Relaxed structures: P6/mmm TaB2(10-12) on Fm-3m CdF2(110)

3 cells of TaB2(10-12) on 3 of CdF2(110), with [10-1-1] along [1-1-2]; the film is strained by +4.9% and +0.8% in the plane and −0.8% along its normal. The learned potential PET-MAD placed the film on the substrate, for up to three pairs of terminations. DFT then relaxed up to 6 Å on each side of the interface, with the rest of the substrate held and the rest of the film rigid, and the same atoms of each slab alone.

The interface (48 B, 30 Cd, 60 F and 24 Ta atoms), relaxed in r2SCAN+rVV10:
162
Lattice="3.8031 5.3784 0 -7.6063 5.3784 0 0 0 43.2" pbc="T T F"
F 0.003 1.417 6.78
F -3.805 3.964 6.773
F -0.002 3.964 6.773
F -3.8 6.795 6.78
F 0.003 6.795 6.78
F -3.805 9.342 6.773
Cd -1.9 2.69 6.97
Cd 1.903 2.69 6.97
Cd -1.9 8.069 6.97
Cd -3.804 5.378 8.62
Cd -0.001 5.378 8.62
Cd 3.802 5.378 8.62
F -5.707 4.059 8.756
F -1.903 4.059 8.756
F 1.9 4.059 8.756
F -5.705 6.697 8.752
F -1.901 6.697 8.752
F 1.902 6.697 8.752
F -0.001 1.342 10.601
Cd -1.903 2.689 10.636
Cd 1.901 2.689 10.636
F -3.805 4.034 10.601
F -0.002 4.034 10.601
F -3.804 6.721 10.601
F -0.001 6.721 10.601
Cd -1.903 8.067 10.636
F -3.805 9.412 10.601
Cd 0 0 12.502
F -1.902 1.345 12.502
F -5.705 4.034 12.502
F -1.902 4.034 12.502
F 1.902 4.034 12.502
Cd -3.803 5.378 12.502
Cd 0 5.378 12.502
F -5.705 6.723 12.502
F -1.902 6.723 12.502
F 0 1.345 14.404
Cd -1.902 2.689 14.404
Cd 1.902 2.689 14.404
F -3.803 4.034 14.404
F 0 4.034 14.404
F -3.803 6.723 14.404
F 0 6.723 14.404
Cd -1.902 8.068 14.404
F -3.803 9.412 14.404
Cd 0 0 16.305
F -1.902 1.345 16.305
F -5.705 4.034 16.305
F -1.902 4.034 16.305
F 1.902 4.034 16.305
Cd -3.803 5.378 16.305
Cd 0 5.378 16.305
F -5.705 6.723 16.305
F -1.902 6.723 16.305
F 0 1.345 18.207
Cd -1.902 2.689 18.207
Cd 1.902 2.689 18.207
F -3.803 4.034 18.207
F 0 4.034 18.207
F -3.803 6.723 18.207
F 0 6.723 18.207
Cd -1.902 8.068 18.207
F -3.803 9.412 18.207
F -1.854 6.655 20.007
Cd 0.001 0.012 20.095
F -2.019 4.005 20.142
Cd 0.031 5.309 20.06
Cd -3.826 5.388 20.102
F -5.739 6.694 20.065
F 1.916 6.695 20.146
F 2.047 3.985 20.213
F -1.934 9.407 20.223
F -3.763 6.862 21.815
F -0.04 3.876 21.85
Cd -1.854 7.913 21.893
Cd -1.887 2.649 21.971
F -0.101 6.567 21.991
F 0.203 1.007 22.143
Cd -5.737 7.871 22.085
F -3.783 3.852 22.366
F 2.43 4.299 23.16
F -2.486 9.31 23.431
F -1.934 1.449 23.727
Cd 0.426 5.208 23.704
F -1.836 5.131 24.072
F -5.031 6.784 24.128
F 0.364 2.909 24.172
Cd -0.016 0.26 24.424
Cd -4.414 4.272 24.502
F -1.807 2.961 25.552
Ta -2.136 5.045 26.142
Ta -4.691 6.788 26.123
Ta 0.314 3.212 26.173
B 0.149 5.575 26.297
B -2.426 7.364 26.311
B 1.717 5.092 26.481
B -0.825 6.921 26.511
B -3.388 8.684 26.493
B -5.037 9.01 26.66
Ta 0.094 0.146 27.402
Ta -2.466 1.919 27.433
Ta -4.989 3.721 27.417
B 1.536 2.199 27.854
B -1.026 3.972 27.933
B -3.549 5.734 27.884
B -0.206 2.436 28.289
B -2.739 4.211 28.286
B -5.259 6.02 28.27
Ta 1.24 4.466 28.781
Ta -1.307 6.244 28.791
Ta -3.83 8.056 28.784
B -1.138 1.108 29.21
B -3.668 2.895 29.215
B -6.197 4.699 29.212
B 3.492 4.96 29.677
B 0.941 6.733 29.673
B -1.584 8.537 29.663
Ta 1.111 1.585 30.149
Ta -1.424 3.384 30.181
Ta -3.962 5.185 30.171
B 2.558 3.645 30.605
B 0.017 5.435 30.614
B -2.51 7.222 30.612
B 0.842 3.899 31.078
B -1.698 5.693 31.086
B -4.231 7.484 31.078
Ta 2.276 5.932 31.543
Ta -0.259 7.725 31.543
Ta -2.795 9.517 31.543
B -0.086 2.591 31.992
B -2.622 4.384 31.992
B -5.157 6.177 31.992
B 0.718 1.038 32.44
B -1.818 2.831 32.44
B -4.353 4.624 32.44
Ta 2.142 3.051 32.942
Ta -0.393 4.844 32.942
Ta -2.929 6.636 32.942
B 3.575 5.08 33.37
B 1.039 6.873 33.37
B -1.496 8.666 33.37
B 1.825 5.294 33.823
B -0.711 7.086 33.823
B -3.246 8.879 33.823
Ta -0.5 2.003 34.248
Ta -3.035 3.796 34.248
Ta -5.571 5.588 34.248
B 0.9 3.983 34.958
B -1.635 5.776 34.958
B -4.171 7.569 34.958
B 1.714 2.444 35.361
B -0.821 4.237 35.361
B -3.357 6.03 35.361
Ta 3.213 4.567 35.596
Ta 0.678 6.36 35.596
Ta -1.857 8.153 35.596
B 0.755 1.09 36.137
B -1.78 2.882 36.137
B -4.316 4.675 36.137
B -0.972 1.334 36.389
B -3.508 3.127 36.389
B -6.043 4.92 36.389

The strained slab of P6/mmm TaB2(10-12) alone (48 B and 24 Ta atoms), relaxed in r2SCAN+rVV10:
72
Lattice="3.8031 5.3784 0 -7.6063 5.3784 0 0 0 24" pbc="T T F"
Ta 0.408 3.279 6.931
Ta -2.127 5.072 6.931
Ta -4.662 6.864 6.931
B 2.699 3.829 6.98
B 0.164 5.622 6.978
B -2.372 7.415 6.979
B 1.755 5.183 7.169
B -0.781 6.976 7.169
B -3.316 8.769 7.169
Ta 0.143 0.214 8.103
Ta -2.393 2.006 8.103
Ta -4.928 3.799 8.103
B 1.55 2.204 8.608
B -0.985 3.997 8.608
B -3.521 5.79 8.608
B -0.171 2.459 9.008
B -2.707 4.252 9.008
B -5.242 6.045 9.008
Ta 1.263 4.488 9.494
Ta -1.272 6.28 9.494
Ta -3.808 8.073 9.494
B -1.104 1.14 9.914
B -3.639 2.933 9.914
B -6.175 4.726 9.914
B 3.51 4.976 10.343
B 0.975 6.769 10.343
B -1.561 8.562 10.343
Ta 1.142 1.628 10.864
Ta -1.393 3.421 10.864
Ta -3.929 5.213 10.864
B 2.59 3.675 11.307
B 0.055 5.468 11.307
B -2.481 7.26 11.307
B 0.876 3.94 11.788
B -1.66 5.732 11.788
B -4.195 7.525 11.788
Ta 2.309 5.967 12.243
Ta -0.226 7.76 12.243
Ta -2.762 9.553 12.243
B -0.053 2.627 12.692
B -2.589 4.42 12.692
B -5.124 6.212 12.692
B 0.751 1.074 13.141
B -1.785 2.866 13.141
B -4.32 4.659 13.141
Ta 2.175 3.086 13.642
Ta -0.361 4.879 13.642
Ta -2.896 6.672 13.642
B 3.608 5.115 14.07
B 1.072 6.908 14.07
B -1.463 8.701 14.07
B 1.857 5.329 14.523
B -0.678 7.122 14.523
B -3.214 8.915 14.523
Ta -0.467 2.038 14.949
Ta -3.002 3.831 14.949
Ta -5.538 5.624 14.949
B 0.933 4.019 15.658
B -1.602 5.812 15.658
B -4.138 7.604 15.658
B 1.747 2.48 16.061
B -0.788 4.273 16.061
B -3.324 6.065 16.061
Ta 3.246 4.603 16.296
Ta 0.711 6.396 16.296
Ta -1.825 8.188 16.296
B 0.788 1.125 16.838
B -1.747 2.918 16.838
B -4.283 4.711 16.838
B -0.939 1.369 17.09
B -3.475 3.162 17.09
B -6.01 4.955 17.09

The interface (48 B, 30 Cd, 60 F and 24 Ta atoms), relaxed in r2SCAN+rVV10:
162
Lattice="3.8031 5.3784 0 -7.6063 5.3784 0 0 0 43.2" pbc="T T F"
F 0.003 1.417 6.897
F -3.805 3.964 6.89
F -0.002 3.964 6.89
F -3.8 6.795 6.897
F 0.003 6.795 6.897
F -3.805 9.342 6.89
Cd -1.9 2.69 7.087
Cd 1.903 2.69 7.087
Cd -1.9 8.069 7.087
Cd -3.804 5.378 8.738
Cd -0.001 5.378 8.738
Cd 3.802 5.378 8.738
F -5.707 4.059 8.873
F -1.903 4.059 8.873
F 1.9 4.059 8.873
F -5.705 6.697 8.869
F -1.901 6.697 8.869
F 1.902 6.697 8.869
F -0.001 1.342 10.718
F -3.805 4.034 10.718
F -0.002 4.034 10.718
F -3.804 6.721 10.718
F -0.001 6.721 10.718
F -3.805 9.412 10.718
Cd -1.903 2.689 10.754
Cd 1.901 2.689 10.754
Cd -1.903 8.067 10.754
Cd 0 0 12.619
F -1.902 1.345 12.619
F -5.705 4.034 12.619
F -1.902 4.034 12.619
F 1.902 4.034 12.619
Cd -3.803 5.378 12.619
Cd 0 5.378 12.619
F -5.705 6.723 12.619
F -1.902 6.723 12.619
F 0 1.345 14.521
Cd -1.902 2.689 14.521
Cd 1.902 2.689 14.521
F -3.803 4.034 14.521
F 0 4.034 14.521
F -3.803 6.723 14.521
F 0 6.723 14.521
Cd -1.902 8.068 14.521
F -3.803 9.412 14.521
Cd 0 0 16.422
F -1.902 1.345 16.422
F -5.705 4.034 16.422
F -1.902 4.034 16.422
F 1.902 4.034 16.422
Cd -3.803 5.378 16.422
Cd 0 5.378 16.422
F -5.705 6.723 16.422
F -1.902 6.723 16.422
F 0 1.345 18.324
Cd -1.902 2.689 18.324
Cd 1.902 2.689 18.324
F -3.803 4.034 18.324
F 0 4.034 18.324
F -3.803 6.723 18.324
F 0 6.723 18.324
Cd -1.902 8.068 18.324
F -3.803 9.412 18.324
F -1.864 1.395 20.238
F -5.73 4.105 20.179
F 1.938 4.055 20.243
Cd -3.819 5.439 20.213
Cd 0.049 5.41 20.203
F -1.753 6.74 20.184
F -5.921 6.753 20.238
F -1.926 4.088 20.258
Cd 3.758 5.386 20.29
F -3.832 7.183 21.526
Cd -1.906 8.205 22.011
Cd 1.883 2.69 22.137
Cd -1.927 2.823 22.108
F 0.13 4.153 22.134
F -3.983 4.255 22.219
F 0.138 6.844 22.158
F -0.168 1.491 22.414
F -3.802 9.604 22.383
F -2.156 6.61 23.409
F -5.446 6.426 23.64
Cd -0.295 5.498 23.891
F -1.928 3.917 23.952
Cd -3.688 5.31 24.33
Cd -7.44 5.56 24.261
F 1.515 3.844 24.47
F 1.657 6.664 24.795
F -4.628 3.275 24.871
B 1.715 4.037 25.88
B -0.864 5.862 26.126
B -3.408 7.656 26.08
B -2.599 6.153 26.357
B -0.071 4.393 26.451
B -5.048 7.892 26.466
Ta 1.375 6.317 26.8
Ta -1.204 8.084 26.759
Ta -3.723 9.851 26.897
B -0.974 3.024 27.22
B -3.499 4.827 27.225
B -6.037 6.584 27.193
B -0.167 1.47 27.603
B -2.695 3.28 27.589
B -5.224 5.053 27.611
Ta 1.227 3.441 28.196
Ta -1.272 5.271 28.277
Ta -3.816 7.053 28.309
B 2.695 5.533 28.623
B 0.171 7.314 28.607
B -2.35 9.096 28.636
B 0.973 5.766 29.104
B -1.554 7.555 29.114
B -4.103 9.35 29.116
Ta -1.412 2.403 29.58
Ta -3.93 4.19 29.61
Ta -6.474 5.984 29.583
B 0.042 4.438 30.052
B -2.495 6.232 30.088
B -5.042 8.031 30.056
B 0.837 2.884 30.497
B -1.698 4.667 30.525
B -4.241 6.466 30.526
Ta 2.273 4.917 30.959
Ta -0.265 6.7 30.954
Ta -2.796 8.493 30.963
B -0.091 1.572 31.435
B -2.626 3.364 31.435
B -5.162 5.157 31.435
B -1.818 1.818 31.889
B -4.354 3.611 31.889
B -6.889 5.404 31.889
Ta -0.372 3.862 32.36
Ta -2.907 5.654 32.36
Ta -5.443 7.447 32.36
B 1.06 5.889 32.833
B -1.475 7.682 32.833
B -4.011 9.475 32.833
B 1.863 4.335 33.272
B -0.672 6.128 33.272
B -3.208 7.92 33.272
Ta -0.516 0.967 33.725
Ta -3.052 2.76 33.725
Ta -5.587 4.553 33.725
B 0.927 3.012 34.192
B -1.608 4.805 34.192
B -4.144 6.598 34.192
B -0.805 3.252 34.602
B -3.34 5.045 34.602
B -5.875 6.837 34.602
Ta 0.627 5.277 35.099
Ta -1.908 7.07 35.099
Ta -4.443 8.863 35.099
B -1.866 1.75 36.035
B -4.402 3.542 36.035
B -6.937 5.335 36.035
B 2.833 5.706 35.999
B 0.298 7.498 35.999
B -2.238 9.291 35.999
Ta 0.416 2.292 36.295
Ta -2.12 4.085 36.295
Ta -4.655 5.877 36.295

The strained slab of P6/mmm TaB2(10-12) alone (48 B and 24 Ta atoms), relaxed in r2SCAN+rVV10:
72
Lattice="3.8031 5.3784 0 -7.6063 5.3784 0 0 0 24" pbc="T T F"
B 1.695 4.184 6.88
B -0.84 5.976 6.88
B -3.376 7.769 6.88
B -0.032 4.43 7.144
B -2.567 6.223 7.144
B -5.103 8.016 7.144
Ta 1.312 6.332 7.705
Ta -1.223 8.124 7.705
Ta -3.758 9.917 7.705
B -0.984 3.084 7.971
B -3.519 4.877 7.971
B -6.055 6.67 7.971
B -0.172 1.542 8.372
B -2.708 3.335 8.372
B -5.243 5.128 8.372
Ta 1.218 3.509 9.05
Ta -1.318 5.301 9.05
Ta -3.853 7.094 9.05
B 2.7 5.604 9.455
B 0.164 7.397 9.455
B -2.371 9.19 9.455
B 0.954 5.825 9.905
B -1.581 7.618 9.905
B -4.117 9.411 9.905
Ta -1.42 2.468 10.386
Ta -3.955 4.261 10.386
Ta -6.49 6.054 10.386
B 0.02 4.503 10.855
B -2.516 6.296 10.855
B -5.051 8.089 10.855
B 0.821 2.947 11.311
B -1.715 4.74 11.311
B -4.25 6.532 11.311
Ta 2.252 4.971 11.755
Ta -0.284 6.763 11.755
Ta -2.819 8.556 11.755
B -0.103 1.641 12.23
B -2.639 3.434 12.23
B -5.174 5.226 12.23
B -1.831 1.887 12.685
B -4.366 3.68 12.685
B -6.901 5.473 12.685
Ta -0.384 3.931 13.155
Ta -2.92 5.724 13.155
Ta -5.455 7.516 13.155
B 1.048 5.958 13.628
B -1.488 7.751 13.628
B -4.023 9.544 13.628
B 1.85 4.404 14.067
B -0.685 6.197 14.067
B -3.22 7.99 14.067
Ta -0.529 1.037 14.52
Ta -3.064 2.829 14.52
Ta -5.6 4.622 14.52
B 0.915 3.081 14.987
B -1.621 4.874 14.987
B -4.156 6.667 14.987
B -0.817 3.321 15.397
B -3.353 5.114 15.397
B -5.888 6.907 15.397
Ta 0.615 5.346 15.894
Ta -1.92 7.139 15.894
Ta -4.456 8.932 15.894
B -1.879 1.819 16.83
B -4.414 3.612 16.83
B -6.949 5.404 16.83
B 2.821 5.775 16.794
B 0.285 7.568 16.794
B -2.25 9.36 16.794
Ta 0.403 2.361 17.09
Ta -2.132 4.154 17.09
Ta -4.668 5.947 17.09
